Relaxed point defects in Ca9As2Se6 (P-31m)

Each is one defect in a periodic cell, named by the atoms that it adds and removes. Nearby atoms may have rearranged, and its site needn't be the most stable one. Unless it was free, the lattice is the bulk crystal's, which may come from another functional.

One Se vacancy (As8Ca36Se23, net moment 2 μB), relaxed in r2SCAN:
67
Lattice="0 0 10.4266 14.6066 0 0 -7.3033 12.6497 0" pbc="T T T"
As 3.647 2.101 0.031
As 10.966 2.122 0.001
As 0.005 4.204 0.005
As 7.308 8.446 0.005
As -3.656 10.548 0.031
As 3.663 10.528 0.001
Ca 6.06 2.321 1.646
Ca -1.243 10.329 1.646
Ca 9.877 0 1.713
Ca 2.716 0 1.819
Ca 13.25 2.315 1.789
Ca 2.314 3.992 1.8
Ca 9.612 3.995 1.791
Ca -0.962 6.315 1.789
Ca 6.341 6.335 1.789
Ca -4.989 8.657 1.8
Ca 2.308 8.654 1.791
Ca 5.946 10.335 1.789
Se 12.217 0 3.48
Se 1.205 2.023 3.517
Se 8.436 2.033 3.505
Se 4.839 4.229 3.485
Se 12.129 4.286 3.502
Se 1.295 6.319 3.506
Se 8.599 6.331 3.506
Se -2.464 8.42 3.485
Se 4.826 8.364 3.502
Se -6.098 10.627 3.517
Se 1.133 10.616 3.505
Ca 14.6 0 5.222
Ca 10.946 2.104 5.211
Ca -0.016 4.22 5.218
Ca 7.299 4.212 5.211
Ca 3.648 6.331 5.212
Ca 10.952 6.318 5.212
Ca -0.005 8.438 5.211
Ca 7.287 8.43 5.218
Ca 3.643 10.546 5.211
Ca 7.349 0 5.255
Ca 3.597 2.191 5.287
Ca -3.706 10.459 5.287
Se 2.405 0 6.936
Se 9.672 0 6.91
Se -1.173 2.039 6.925
Se 6.09 2.038 6.877
Se 2.465 4.298 6.948
Se 9.758 4.258 6.937
Se -1.307 6.326 6.923
Se 5.997 6.324 6.923
Se 2.455 8.391 6.937
Se 9.768 8.352 6.948
Se -1.214 10.611 6.877
Se 6.13 10.611 6.925
Ca 11.918 0 8.645
Ca 5.001 4.001 8.638
Ca 12.289 3.991 8.637
Ca 0.963 6.319 8.626
Ca 8.266 6.33 8.626
Ca -2.302 8.649 8.638
Ca 4.986 8.659 8.637
Ca 4.732 0 8.716
Ca 8.605 2.247 8.698
Ca 1.344 2.314 8.656
Ca -5.959 10.335 8.656
Ca 1.302 10.402 8.698
As 7.316 4.269 10.405
As 0.013 8.381 10.405
